Relaxed structures from a DFT study of these cases:
- an O vacancy with added 2 H near the interface of HfO2 on Si(001)
- an O vacancy near the interface of HfO2 on Si(001)

They can include metastable forms and reference structures, such as a clean host or a free molecule. Learned potentials proposed many of the starting structures, and made any amorphous part.

A periodic cell (H6Hf39O89Si104, charge +2), relaxed in r2SCAN:
238
Lattice="10.8885 0 0 0 10.8885 0 -0.3885 -0.5417 31.6355" pbc="T T T"
O 1.311 9.324 0.16
O 1.198 4.123 0.257
Si 7.625 8.346 0.367
Si 0.152 10.463 0.413
Si 5.339 10.673 0.43
Si 2.415 3.05 0.517
Si 7.44 3.151 0.712
Si 5.82 4.943 0.719
Si -0.007 5.164 0.657
Si 2.378 8.192 0.673
Si 1.244 1.291 1.664
Si 9.314 9.444 1.677
Si 6.533 1.305 1.818
Si 9.304 3.989 1.9
Si 3.972 4.073 1.919
Si 6.694 6.761 1.883
Si 3.916 9.462 1.872
Si 1.146 6.717 1.969
Si 8.007 -0.052 3.089
Si 10.727 2.572 3.122
Si 2.548 -0.014 3.16
Si 5.28 8.09 3.21
Si 10.621 8.121 3.183
Si 5.216 2.622 3.263
Si 2.59 5.41 3.264
Si 8.056 5.435 3.27
Si 9.356 1.27 4.513
Si 1.188 3.982 4.509
Si 6.632 4.029 4.545
Si 1.153 9.492 4.496
Si 6.662 9.483 4.505
Si 3.875 1.28 4.607
Si 3.918 6.773 4.606
Si 9.382 6.767 4.633
Si 5.29 -0.077 5.896
Si 10.698 -0.069 5.896
Si 2.522 2.658 5.926
Si 8.007 2.655 5.875
Si 5.279 5.383 5.924
Si 10.758 5.365 5.904
Si 2.519 8.138 5.892
Si 7.984 8.132 5.917
Si 9.369 4.014 7.238
Si 3.908 9.466 7.248
Si 1.161 1.294 7.265
Si 6.643 1.297 7.253
Si 3.905 4.021 7.268
Si 1.206 6.74 7.273
Si 6.638 6.76 7.269
Si 9.351 9.468 7.278
Si 2.548 -0.062 8.594
Si 7.992 -0.061 8.633
Si 5.274 2.656 8.61
Si 10.708 2.666 8.619
Si 2.566 5.383 8.639
Si 8.023 5.391 8.586
Si 5.252 8.1 8.615
Si 10.713 8.099 8.621
Si 6.653 4.044 9.931
Si 3.887 1.298 9.96
Si 9.359 1.306 9.98
Si 1.195 4.01 9.985
Si 3.927 6.739 10.001
Si 9.371 6.724 9.985
Si 1.204 9.463 9.96
Si 6.606 9.462 9.979
Si 5.225 -0.057 11.324
Si -0.135 -0.044 11.312
Si 8 2.703 11.298
Si 5.306 5.361 11.33
Si 2.548 8.102 11.332
Si 7.961 8.065 11.311
Si 2.535 2.633 11.352
Si -0.123 5.389 11.353
Si 6.59 1.37 12.609
Si 9.361 9.452 12.567
Si 3.931 3.998 12.668
Si 9.403 4.005 12.679
Si 1.258 6.73 12.738
Si 6.623 6.711 12.734
Si 3.862 9.476 12.706
Si 1.192 1.285 12.765
Si 7.998 -0.005 13.806
Si 5.225 8.109 14.035
Si 10.693 8.119 13.96
Si 5.193 2.623 14.091
Si -0.141 2.701 14.114
Si 2.672 5.338 14.097
Si 8.079 5.367 14.056
Si 2.527 -0.095 14.156
Si 6.65 9.576 15.149
Si 9.285 1.252 15.278
Si 6.836 3.791 15.295
Si 9.468 6.717 15.403
Si 1.266 4.064 15.488
Si 3.925 6.798 15.537
Si 1.111 9.385 15.451
Si 3.926 1.226 15.556
Si 8.071 8.281 16.393
H 6.29 4.85 16.471
Si 10.293 10.525 16.598
Si 0.336 5.837 16.74
Si 1.994 7.59 16.666
Si 5.532 -0.04 16.763
Si 7.737 2.205 16.771
Si 2.365 2.451 16.83
H 1.253 1.428 16.924
Si 5.667 6.189 17.077
O 6.816 7.415 17.206
O 9.117 9.397 17.174
O 6.628 1.093 17.3
H 8.35 2.868 17.944
O 4.992 9.886 17.98
O 10.452 0.363 18.066
H 2.254 7.981 18.069
O -0.048 5.427 18.246
O 2.606 2.669 18.455
O 5.549 5.915 18.652
Hf 5.918 8.109 19.292
O 7.724 8.899 19.28
Hf 1.016 1.486 19.403
Hf 9.167 10.26 19.369
O 1.685 10.41 19.426
O 10.544 2.868 19.724
O 3.852 7.978 19.669
Hf 3.628 10.075 19.721
O 8.503 6.14 19.85
O 8.032 0.941 19.897
O 4.315 1.1 19.963
O 5.945 3.071 20.049
Hf 10.075 4.875 20.003
Hf 3.899 3.221 20.282
O 10.126 8.764 20.284
O 2.483 4.643 20.549
Hf 6.827 4.967 20.579
O 5.52 9.759 20.617
O 8.497 3.78 20.719
O 10.507 0.426 20.758
Hf 6.207 0.986 20.806
O 6.519 7.198 20.912
O 2.045 2.028 21.048
O 4.816 5.103 21.141
Hf 3.292 6.656 21.21
Hf 8.451 7.87 21.236
Hf 9.207 2.009 21.422
Hf 0.817 9.615 21.494
O 0.327 5.301 21.559
O 1.498 7.68 21.6
O 2.882 10.117 21.609
O 7.773 9.839 21.791
O 7.294 1.959 22.227
O 4.014 2.893 22.288
Hf 1.639 3.849 22.335
O 9.131 6.343 22.432
O 4.378 7.743 22.386
O 5.214 0.456 22.639
O -0.233 2.858 22.562
O 6.906 4.908 22.581
Hf 3.173 0.868 22.787
O 10.189 8.732 22.824
Hf 5.741 9.105 22.783
O 3.013 5.484 22.984
Hf 0.165 6.781 23.036
O 1.045 -0.221 23.273
Hf 4.981 4.563 23.297
O 7.465 7.999 23.304
O 9.237 0.803 23.38
O 2.02 2.28 23.696
Hf 8.65 9.789 23.742
Hf 0.195 1.516 24.125
O 0.854 5.06 24.09
Hf 7.851 6.028 24.078
Hf 6.792 1.513 24.159
O 6.749 10.382 24.335
O 1.617 7.76 24.366
O 3.28 -0.22 24.522
O 5.896 3.24 24.467
O 5.74 6.037 24.534
O 5.011 8.657 24.772
O 9.928 6.684 24.86
Hf 2.607 6.042 25.011
O 3.66 4.296 25.127
O 8.552 4.437 25.255
Hf 1.628 9.599 25.313
O 0.258 2.896 25.566
O 5.175 1.307 25.657
O 8.877 9.642 25.722
O 0.707 0.43 25.811
O 8.018 1.541 25.784
Hf 10.525 4.836 25.813
O 7.662 7.061 25.885
Hf 4.722 10.285 25.969
Hf 5.691 7.299 26.127
Hf 4.433 3.024 26.408
O 3.673 6.902 26.506
O 1.419 5.713 26.596
Hf 9.414 7.797 26.616
O 0.345 8.739 26.756
O 3.012 9.532 26.828
Hf 7.833 3.309 26.919
O 5.98 4.217 26.914
O 6.223 9.231 27.066
O 2.542 2.715 27.342
Hf 8.018 -0.119 27.353
Hf 0.503 1.858 27.393
O 9.811 3.423 27.396
O 9.903 6.025 27.545
O 9.822 0.537 27.89
O 4.484 0.326 27.995
O 7.099 1.706 28.043
O 6.133 6.759 28.122
Hf 2.396 6.731 28.183
O 8.899 8.938 28.238
O 1.433 0.258 28.578
O 3.72 5.31 28.67
Hf -0.073 9.759 28.725
O 4.761 2.967 28.756
O 7.846 4.335 28.779
Hf 5.885 4.916 28.904
Hf 3.107 9.971 28.895
O 1.621 8.508 29.044
O 0.579 3.013 29.108
Hf 10.156 4.668 29.059
O 6.923 -0.437 29.221
Hf 2.558 3.643 29.156
O 1.25 5.41 29.216
O 4.312 8.39 29.195
Hf 6.316 8.491 29.21
Hf 5.642 1.183 29.315
O 7.459 7.33 30.469
O 10.199 10.262 30.541
O 4.389 -0.084 30.644
O 2.812 2.42 30.728
O 5.336 4.851 30.804
H 7.253 2.274 30.864
O 9.787 5.142 30.938
H 2.643 6.98 31.148
O 6.056 8.977 31.553

A periodic cell (H6Hf39O89Si104), relaxed in r2SCAN:
238
Lattice="10.8885 0 0 0 10.8885 0 -0.3885 -0.5417 31.6355" pbc="T T T"
O 1.28 9.34 0.148
O 1.158 4.138 0.257
Si 7.603 8.37 0.379
Si 0.124 10.483 0.399
Si 5.316 10.693 0.418
Si 2.378 3.07 0.528
Si 10.843 5.184 0.647
Si 7.405 3.172 0.72
Si 5.79 4.968 0.719
Si 2.348 8.213 0.673
Si 1.205 1.312 1.666
Si 9.286 9.476 1.681
Si 6.494 1.328 1.822
Si 9.267 4.019 1.903
Si 3.935 4.104 1.919
Si 6.657 6.788 1.888
Si 3.884 9.492 1.865
Si 1.105 6.742 1.962
Si 7.97 -0.024 3.094
Si 10.688 2.599 3.125
Si 2.513 0.011 3.161
Si 5.242 8.12 3.212
Si 10.587 8.148 3.186
Si 5.178 2.651 3.266
Si 2.548 5.439 3.263
Si 8.017 5.463 3.277
Si 9.314 1.301 4.519
Si 1.147 4.012 4.513
Si 1.115 9.521 4.501
Si 6.622 9.512 4.511
Si 3.834 1.311 4.611
Si 6.59 4.059 4.552
Si 3.871 6.805 4.607
Si 9.342 6.8 4.636
Si 5.248 -0.046 5.902
Si 10.657 -0.039 5.901
Si 2.48 2.69 5.932
Si 7.964 2.685 5.885
Si 5.23 5.417 5.926
Si 10.716 5.396 5.91
Si 2.476 8.169 5.901
Si 7.943 8.162 5.924
Si 9.322 4.051 7.246
Si 1.115 1.329 7.271
Si 6.598 1.329 7.265
Si 3.86 4.055 7.277
Si 1.161 6.773 7.283
Si 6.585 6.795 7.271
Si 3.864 9.501 7.257
Si 9.307 9.502 7.287
Si 2.503 -0.023 8.602
Si 7.946 -0.029 8.647
Si 5.228 2.69 8.623
Si 10.662 2.701 8.627
Si 7.96 5.421 8.59
Si 5.21 8.141 8.628
Si 10.664 8.13 8.632
Si 2.522 5.418 8.651
Si 3.841 1.335 9.977
Si 9.309 1.347 9.991
Si 1.143 4.047 9.996
Si 6.605 4.073 9.954
Si 3.893 6.77 10.011
Si 9.297 6.76 9.982
Si 1.162 9.498 9.964
Si 6.554 9.509 10.004
Si 10.709 -0.003 11.313
Si 7.949 2.73 11.329
Si 10.68 5.421 11.34
Si 2.514 8.143 11.33
Si 7.893 8.09 11.328
Si 5.18 -0.002 11.36
Si 2.497 2.682 11.367
Si 5.259 5.391 11.359
Si 9.292 9.505 12.554
Si 6.511 1.45 12.672
Si 9.338 4.05 12.708
Si 3.859 4.056 12.709
Si 1.187 6.759 12.68
Si 3.848 9.487 12.728
Si 1.149 1.328 12.767
Si 6.569 6.743 12.776
Si 7.918 0.019 13.818
Si 10.666 8.176 13.901
Si 2.498 -0.056 14.137
Si 10.699 2.733 14.124
Si 7.998 5.366 14.108
Si 2.605 5.464 14.08
Si 5.099 8.044 14.104
Si 5.176 2.762 14.177
Si 6.594 9.532 15.135
Si 9.21 1.295 15.273
Si 9.489 6.747 15.328
Si 1.095 9.406 15.412
Si 3.908 1.252 15.545
Si 1.25 4.106 15.463
Si 6.628 4.073 15.579
Si 3.963 6.605 15.637
Si 8.114 8.3 16.341
Si 10.288 10.57 16.538
Si 2.04 7.608 16.574
Si 5.522 -0.048 16.742
Si 0.353 5.902 16.702
Si 7.663 2.275 16.751
Si 2.378 2.505 16.82
H 1.24 1.507 16.979
O 7 7.378 17.243
O 9.121 9.434 17.155
O 6.592 1.103 17.283
Si 6.81 5.671 17.314
H 8.21 5.223 17.603
O 10.497 0.359 18.034
H 8.359 2.774 17.961
H 2.196 8.059 17.983
O 5.015 9.858 17.975
O -0.026 5.493 18.225
O 2.655 2.673 18.459
O 5.979 5.757 18.725
Hf 5.958 7.977 19.175
Hf 1.054 1.456 19.338
O 7.716 8.902 19.318
Hf 9.196 10.228 19.297
O 1.714 10.38 19.441
O 3.918 7.871 19.626
O 10.602 2.85 19.711
Hf 3.675 9.999 19.684
O 8.063 0.885 19.886
Hf 10.123 4.863 19.946
O 8.583 6.167 19.949
O 4.329 1.042 19.969
O 5.965 3.007 20.081
Hf 3.927 3.17 20.261
O 10.122 8.762 20.281
O 2.498 4.606 20.544
Hf 6.86 4.935 20.567
O 5.505 9.702 20.613
O 10.53 0.409 20.721
O 8.531 3.754 20.659
Hf 6.236 0.902 20.794
O 6.522 7.203 20.91
O 2.072 1.993 21.032
O 4.833 5.071 21.118
Hf 3.298 6.613 21.179
Hf 8.443 7.862 21.23
Hf 9.23 1.986 21.369
O 0.326 5.279 21.543
Hf 0.836 9.609 21.457
O 1.498 7.657 21.58
O 2.908 10.072 21.596
O 7.679 9.854 21.85
O 7.323 1.926 22.203
O 4.031 2.867 22.288
Hf 1.646 3.813 22.302
O 4.37 7.689 22.376
O -0.225 2.826 22.545
O 9.135 6.345 22.475
O 5.233 0.439 22.641
O 6.916 4.897 22.591
Hf 3.186 0.847 22.738
Hf 5.73 9.063 22.741
O 10.172 8.729 22.816
O 3.021 5.445 22.97
Hf 0.163 6.768 23.015
O 1.058 -0.248 23.254
Hf 4.994 4.533 23.273
O 7.451 7.979 23.32
O 9.249 0.764 23.371
O 2.029 2.248 23.675
Hf 8.626 9.768 23.738
Hf 0.204 1.485 24.095
Hf 6.778 1.493 24.115
O 0.854 5.044 24.075
Hf 7.845 6.016 24.072
O 1.624 7.737 24.356
O 6.708 10.364 24.399
O 3.289 -0.254 24.49
O 5.94 3.236 24.461
O 5.723 6.009 24.539
O 4.995 8.607 24.762
O 9.943 6.669 24.871
Hf 2.611 6.012 24.981
O 3.656 4.258 25.115
O 8.554 4.421 25.244
Hf 1.646 9.582 25.28
O 0.253 2.87 25.545
O 5.137 1.311 25.611
O 8.871 9.616 25.722
O 0.717 0.407 25.795
O 8.005 1.519 25.763
Hf 10.526 4.813 25.793
O 7.656 7.033 25.897
Hf 4.759 10.267 25.91
Hf 5.68 7.27 26.119
Hf 4.411 2.998 26.403
O 3.662 6.864 26.502
O 1.417 5.676 26.577
Hf 9.418 7.775 26.602
O 0.351 8.721 26.747
O 3.037 9.507 26.797
Hf 7.814 3.287 26.875
O 5.958 4.193 26.911
O 6.226 9.209 27.063
Hf 8.012 -0.14 27.328
O 2.527 2.694 27.339
Hf 0.49 1.835 27.367
O 9.791 3.39 27.374
O 9.904 5.999 27.538
O 9.82 0.511 27.868
O 4.493 0.32 27.958
O 7.091 1.69 28.019
O 6.119 6.737 28.129
Hf 2.364 6.693 28.155
O 8.901 8.915 28.234
O 1.433 0.236 28.559
O 3.696 5.291 28.671
Hf -0.073 9.738 28.709
O 4.744 2.951 28.77
O 7.836 4.316 28.76
Hf 3.115 9.95 28.838
Hf 5.872 4.893 28.895
Hf 10.12 4.634 29.039
O 1.628 8.484 29.022
O 0.554 2.985 29.093
O 6.929 -0.447 29.211
Hf 2.53 3.624 29.152
O 1.226 5.379 29.204
O 4.334 8.405 29.213
Hf 6.327 8.481 29.197
Hf 5.637 1.166 29.292
O 7.458 7.347 30.488
O 10.185 10.272 30.52
O 4.384 -0.063 30.627
O 2.775 2.43 30.74
O 5.333 4.867 30.799
H 7.219 2.297 30.87
O 9.757 5.14 30.916
H 2.614 6.995 31.154
O 6.041 8.999 31.56

A periodic cell (H6Hf39O89Si104, charge +2), relaxed in r2SCAN:
238
Lattice="10.8885 0 0 0 10.8885 0 -0.3885 -0.5417 31.6355" pbc="T T T"
O 1.182 4.148 0.24
O 1.304 9.356 0.159
Si 7.615 8.367 0.374
Si 0.134 10.485 0.414
Si 5.325 10.682 0.444
Si 2.398 3.075 0.518
Si 10.864 5.186 0.646
Si 7.417 3.168 0.717
Si 5.805 4.967 0.721
Si 2.36 8.216 0.683
Si 1.224 1.318 1.664
Si 9.297 9.47 1.685
Si 6.512 1.324 1.827
Si 9.287 4.015 1.897
Si 3.952 4.102 1.92
Si 6.677 6.786 1.888
Si 3.898 9.482 1.886
Si 1.121 6.74 1.969
Si 7.989 -0.028 3.102
Si 10.709 2.6 3.127
Si 2.528 0.014 3.167
Si 5.265 8.114 3.222
Si 10.603 8.146 3.192
Si 5.195 2.65 3.269
Si 2.569 5.437 3.268
Si 8.038 5.459 3.275
Si 9.337 1.301 4.524
Si 1.168 4.01 4.518
Si 1.133 9.52 4.506
Si 6.642 9.509 4.52
Si 3.853 1.309 4.617
Si 6.611 4.058 4.554
Si 3.895 6.8 4.615
Si 9.361 6.794 4.642
Si 5.269 -0.046 5.908
Si 10.678 -0.039 5.909
Si 2.5 2.688 5.939
Si 7.987 2.686 5.889
Si 5.256 5.414 5.935
Si 10.738 5.393 5.916
Si 2.499 8.168 5.904
Si 7.964 8.158 5.932
Si 1.139 1.326 7.282
Si 6.62 1.331 7.269
Si 9.348 4.047 7.256
Si 3.882 4.055 7.282
Si 1.184 6.772 7.286
Si 6.612 6.791 7.286
Si 3.887 9.498 7.263
Si 9.329 9.5 7.292
Si 2.528 -0.028 8.611
Si 7.97 -0.027 8.649
Si 5.252 2.694 8.627
Si 10.685 2.697 8.641
Si 7.995 5.421 8.606
Si 5.233 8.139 8.637
Si 10.69 8.129 8.635
Si 2.542 5.415 8.657
Si 3.865 1.339 9.978
Si 9.331 1.34 10.004
Si 1.168 4.046 10.008
Si 6.635 4.07 9.961
Si 3.909 6.77 10.017
Si 9.339 6.762 10.001
Si 1.179 9.497 9.974
Si 6.581 9.509 10.006
Si 10.729 -0.011 11.332
Si 7.973 2.723 11.341
Si 2.525 8.136 11.34
Si 7.94 8.111 11.333
Si 5.215 0.012 11.355
Si 2.513 2.669 11.376
Si 5.288 5.397 11.354
Si 10.715 5.414 11.37
Si 9.331 9.502 12.603
Si 6.557 1.426 12.693
Si 3.922 4.021 12.691
Si 9.363 4.038 12.723
Si 1.21 6.764 12.727
Si 3.839 9.532 12.697
Si 1.159 1.324 12.786
Si 6.618 6.747 12.755
Si 7.98 0.037 13.878
Si 5.203 8.169 14.011
Si 10.669 8.154 13.973
Si 2.629 5.376 14.06
Si 8.027 5.373 14.109
Si 2.503 -0.057 14.16
Si 5.215 2.733 14.18
Si 10.707 2.719 14.155
Si 6.638 9.577 15.2
Si 9.222 1.326 15.379
Si 9.461 6.727 15.404
Si 1.267 4.085 15.487
Si 3.882 6.839 15.454
Si 1.074 9.437 15.454
Si 3.912 1.254 15.558
Si 6.652 4.09 15.564
Si 8.058 8.247 16.432
Si 1.985 7.634 16.643
Si 10.248 10.543 16.645
Si 0.352 5.861 16.73
Si 5.719 5.988 16.684
Si 5.519 -0.005 16.782
Si 7.648 2.337 16.835
Si 2.369 2.469 16.849
H 1.225 1.473 17.01
O 6.78 7.266 17.19
O 9.102 9.387 17.187
O 6.555 1.174 17.33
H 8.302 2.889 18.047
H 2.265 8.011 18.046
O 5.028 9.877 18.01
O 10.489 0.279 18.151
O 0.04 5.415 18.249
O 5.292 5.763 18.338
O 2.659 2.653 18.478
H 4.341 5.683 18.488
Hf 5.923 8.06 19.138
O 7.756 8.77 19.199
Hf 1.057 1.4 19.368
Hf 9.186 10.164 19.487
O 1.769 10.336 19.481
O 10.606 2.789 19.708
O 3.904 7.879 19.651
O 8.565 5.982 19.805
Hf 3.697 10.004 19.772
O 8.07 0.933 19.856
O 4.342 1.03 19.974
O 5.98 2.983 20.045
Hf 10.165 4.781 19.968
Hf 3.91 3.146 20.291
O 10.217 8.614 20.293
O 2.502 4.607 20.526
Hf 6.912 4.828 20.614
O 6.517 6.97 20.632
O 5.641 9.669 20.65
O 10.602 0.366 20.772
Hf 6.256 0.965 20.763
O 8.59 3.699 20.785
O 2.094 1.975 21.056
O 4.85 5.01 21.065
Hf 8.398 7.758 21.094
Hf 3.315 6.574 21.204
Hf 9.265 1.91 21.427
Hf 0.878 9.555 21.502
O 8.272 9.836 21.523
O 0.337 5.261 21.565
O 1.571 7.615 21.606
O 2.998 10.004 21.671
O 7.333 1.88 22.219
O 4.031 2.871 22.302
Hf 1.659 3.807 22.336
O 9.144 6.396 22.429
O 4.458 7.59 22.392
O 5.211 0.451 22.622
O -0.186 2.811 22.553
O 6.931 4.877 22.591
Hf 3.17 0.858 22.786
Hf 5.558 9.12 22.87
O 3.036 5.423 22.979
Hf 0.2 6.764 23.023
O 7.359 8.056 23.035
O 10.385 8.748 22.957
O 1.147 -0.173 23.233
Hf 4.996 4.532 23.302
O 9.294 0.772 23.377
Hf 8.696 9.747 23.611
O 2.059 2.286 23.73
Hf 0.229 1.499 24.131
Hf 6.798 1.467 24.145
O 0.869 5.04 24.091
Hf 7.869 6.05 24.053
O 6.814 10.336 24.197
O 1.684 7.725 24.367
O 3.314 -0.252 24.531
O 5.9 3.197 24.454
O 5.767 6.021 24.535
O 9.943 6.668 24.841
O 4.983 8.657 24.814
Hf 2.614 6 25.019
O 3.697 4.276 25.135
O 8.528 4.467 25.239
Hf 1.633 9.576 25.293
O 0.254 2.889 25.565
O 8.915 9.658 25.642
O 5.207 1.262 25.679
O 0.738 0.418 25.811
O 8.028 1.531 25.759
Hf 10.522 4.835 25.806
O 7.665 7.182 25.759
Hf 5.698 7.276 26.134
Hf 4.671 10.277 26.053
Hf 4.447 2.992 26.418
O 3.678 6.889 26.503
O 1.417 5.698 26.599
Hf 9.436 7.828 26.564
O 0.362 8.726 26.742
Hf 7.827 3.304 26.903
O 5.977 4.218 26.901
O 2.967 9.531 26.859
O 6.228 9.239 27.048
Hf 8.028 -0.124 27.295
O 2.552 2.707 27.341
Hf 0.504 1.857 27.389
O 9.801 3.432 27.38
O 9.877 6.038 27.517
O 9.82 0.54 27.868
O 4.456 0.325 28.024
O 7.085 1.695 28.006
O 6.174 6.76 28.104
Hf 2.4 6.743 28.183
O 8.896 8.948 28.189
O 1.421 0.262 28.593
O 3.721 5.318 28.673
Hf -0.084 9.763 28.727
O 4.773 2.965 28.753
O 7.838 4.324 28.765
Hf 5.884 4.912 28.902
Hf 10.149 4.687 29.041
Hf 3.088 9.976 28.951
O 0.574 3.03 29.086
O 1.607 8.512 29.056
O 6.925 -0.436 29.204
Hf 2.551 3.653 29.152
O 1.245 5.426 29.206
O 4.309 8.386 29.161
Hf 6.319 8.499 29.21
Hf 5.66 1.181 29.322
O 7.46 7.356 30.471
O 10.178 10.263 30.532
O 4.372 -0.088 30.645
O 2.797 2.441 30.724
O 5.348 4.87 30.798
H 7.212 2.288 30.86
O 9.777 5.158 30.916
H 2.627 7.007 31.156
O 6.039 8.989 31.546

A periodic cell (H6Hf39O89Si104, charge +2), relaxed in r2SCAN:
238
Lattice="10.8885 0 0 0 10.8885 0 -0.3885 -0.5417 31.6355" pbc="T T T"
O 1.194 4.132 0.246
O 1.313 9.334 0.164
Si 7.622 8.354 0.363
Si 0.145 10.465 0.415
Si 5.337 10.678 0.441
Si 2.411 3.059 0.507
Si 7.432 3.155 0.711
Si 5.815 4.951 0.716
Si 10.876 5.17 0.651
Si 2.375 8.197 0.677
Si 1.241 1.297 1.658
Si 9.31 9.446 1.681
Si 6.532 1.309 1.824
Si 9.302 3.993 1.896
Si 3.968 4.076 1.914
Si 6.693 6.767 1.88
Si 3.915 9.463 1.879
Si 1.141 6.72 1.968
Si 8.005 -0.05 3.094
Si 10.725 2.575 3.121
Si 2.543 -0.009 3.16
Si 5.28 8.091 3.214
Si 10.617 8.122 3.186
Si 5.212 2.626 3.264
Si 2.586 5.411 3.263
Si 8.052 5.438 3.268
Si 9.356 1.272 4.515
Si 1.186 3.983 4.51
Si 6.629 4.031 4.545
Si 1.151 9.494 4.498
Si 6.66 9.483 4.51
Si 3.872 1.282 4.609
Si 3.915 6.772 4.608
Si 9.379 6.767 4.635
Si 5.286 -0.077 5.899
Si 10.696 -0.069 5.901
Si 2.52 2.66 5.929
Si 8.004 2.656 5.876
Si 5.276 5.382 5.927
Si 10.756 5.364 5.907
Si 2.516 8.137 5.893
Si 7.982 8.131 5.922
Si 9.367 4.013 7.242
Si 1.161 1.293 7.268
Si 6.641 1.296 7.256
Si 3.904 4.021 7.275
Si 1.204 6.739 7.276
Si 6.635 6.757 7.272
Si 3.906 9.464 7.251
Si 9.35 9.466 7.285
Si 2.546 -0.064 8.598
Si 7.988 -0.063 8.638
Si 5.274 2.654 8.617
Si 10.707 2.663 8.622
Si 2.564 5.382 8.646
Si 8.02 5.389 8.591
Si 5.25 8.097 8.619
Si 10.712 8.094 8.627
Si 6.656 4.04 9.94
Si 3.887 1.294 9.966
Si 9.36 1.302 9.984
Si 1.192 4.006 9.99
Si 3.926 6.738 10.009
Si 9.368 6.719 9.992
Si 1.203 9.46 9.965
Si 6.604 9.457 9.985
Si -0.14 -0.053 11.32
Si 5.225 -0.062 11.332
Si 8.009 2.701 11.307
Si 5.304 5.356 11.336
Si 2.55 8.106 11.34
Si 7.96 8.062 11.319
Si 2.53 2.625 11.356
Si -0.128 5.382 11.361
Si 6.603 1.359 12.611
Si 9.357 9.445 12.583
Si 3.928 3.987 12.669
Si 9.409 3.997 12.701
Si 1.251 6.732 12.736
Si 6.623 6.707 12.74
Si 3.861 9.479 12.723
Si 1.187 1.275 12.771
Si 8.001 -0.012 13.831
Si 5.227 8.108 14.041
Si 10.686 8.11 13.977
Si 5.193 2.596 14.078
Si -0.14 2.676 14.137
Si 2.658 5.332 14.082
Si 8.076 5.361 14.067
Si 2.513 -0.099 14.174
Si 6.653 9.566 15.172
Si 9.291 1.233 15.319
Si 6.827 3.773 15.284
Si 9.464 6.706 15.424
Si 1.275 4.036 15.486
Si 3.921 6.782 15.517
Si 1.105 9.374 15.472
Si 3.91 1.219 15.562
Si 8.077 8.278 16.422
H 6.298 4.832 16.465
Si 0.349 5.812 16.732
Si 2.002 7.572 16.669
Si 10.3 10.51 16.652
Si 5.522 -0.044 16.774
Si 7.724 2.204 16.781
Si 2.852 2.897 16.835
H 3.937 3.919 17.077
Si 5.65 6.158 17.052
O 6.798 7.393 17.194
O 9.125 9.393 17.198
O 6.604 1.102 17.31
H 8.32 2.89 17.949
O 5.005 9.881 18.01
O 10.517 0.349 18.112
H 2.274 7.957 18.07
O -0.01 5.377 18.239
O 2.399 2.427 18.351
O 5.525 5.9 18.631
Hf 5.923 8.074 19.247
O 7.741 8.836 19.239
Hf 0.987 1.42 19.471
Hf 9.149 10.229 19.496
O 1.707 10.341 19.536
O 3.876 7.971 19.694
O 10.541 2.835 19.779
O 8.529 6.093 19.808
Hf 3.664 10.059 19.771
O 8.033 0.997 19.861
O 4.316 1.098 19.948
O 5.941 3.056 20.041
Hf 10.097 4.842 19.99
Hf 3.894 3.197 20.311
O 10.206 8.687 20.265
O 2.472 4.614 20.511
Hf 6.835 4.949 20.563
O 8.503 3.778 20.748
O 5.593 9.748 20.669
O 10.519 0.401 20.822
Hf 6.218 1.023 20.775
O 6.528 7.119 20.83
O 2.068 2.006 21.087
O 4.812 5.067 21.132
Hf 3.299 6.61 21.184
Hf 8.45 7.828 21.16
Hf 9.21 2 21.437
Hf 0.86 9.577 21.5
O 0.325 5.298 21.557
O 1.542 7.646 21.609
O 8.192 9.887 21.554
O 2.965 10.07 21.678
O 7.287 1.953 22.222
O 4.021 2.9 22.293
Hf 1.629 3.843 22.341
O 9.133 6.373 22.434
O 4.391 7.657 22.408
O 5.194 0.487 22.64
O -0.228 2.864 22.577
O 6.901 4.925 22.578
Hf 3.162 0.882 22.811
Hf 5.598 9.12 22.843
O 10.29 8.733 22.886
O 3 5.459 22.973
Hf 0.18 6.783 23.031
O 7.406 8.086 23.132
O 1.084 -0.183 23.268
Hf 4.983 4.576 23.3
O 9.235 0.845 23.404
Hf 8.682 9.801 23.646
O 2.029 2.312 23.727
Hf 0.201 1.528 24.135
O 0.849 5.064 24.098
Hf 7.847 6.066 24.052
Hf 6.795 1.508 24.152
O 6.799 10.38 24.206
O 1.64 7.765 24.371
O 5.872 3.229 24.461
O 5.739 6.063 24.532
O 3.276 -0.2 24.559
O 4.978 8.702 24.801
O 9.926 6.695 24.85
Hf 2.597 6.04 25.011
O 3.67 4.314 25.135
O 8.518 4.48 25.246
Hf 1.612 9.609 25.31
O 0.238 2.913 25.573
O 5.202 1.294 25.69
O 8.902 9.68 25.66
O 0.706 0.445 25.823
O 8.009 1.556 25.786
Hf 10.506 4.859 25.811
O 7.648 7.165 25.8
Hf 4.662 10.309 26.046
Hf 5.681 7.317 26.13
Hf 4.436 3.029 26.406
O 3.662 6.921 26.5
O 1.404 5.728 26.596
Hf 9.41 7.841 26.577
O 0.342 8.75 26.76
Hf 7.818 3.33 26.916
O 5.968 4.244 26.904
O 2.963 9.551 26.865
O 6.218 9.268 27.051
Hf 8.012 -0.093 27.317
O 2.538 2.731 27.339
Hf 0.491 1.879 27.396
O 9.792 3.453 27.393
O 9.872 6.059 27.528
O 9.808 0.561 27.887
O 4.447 0.348 28.029
O 7.081 1.727 28.036
O 6.148 6.785 28.103
Hf 2.381 6.76 28.177
O 8.875 8.967 28.203
O 1.412 0.279 28.597
O 4.758 2.991 28.747
O 3.708 5.342 28.672
Hf -0.091 9.778 28.72
O 7.827 4.356 28.774
Hf 5.872 4.939 28.899
Hf 3.082 9.991 28.949
Hf 10.142 4.705 29.049
O 0.568 3.047 29.098
Hf 2.547 3.669 29.148
O 1.605 8.526 29.061
O 6.91 -0.41 29.213
O 1.235 5.442 29.208
O 4.315 8.417 29.18
Hf 6.322 8.518 29.206
Hf 5.64 1.207 29.326
O 7.457 7.348 30.46
O 10.182 10.251 30.541
O 4.376 -0.073 30.661
O 2.804 2.437 30.712
O 5.335 4.863 30.8
H 7.237 2.276 30.859
O 9.779 5.153 30.934
H 2.639 6.988 31.15
O 6.054 8.988 31.548
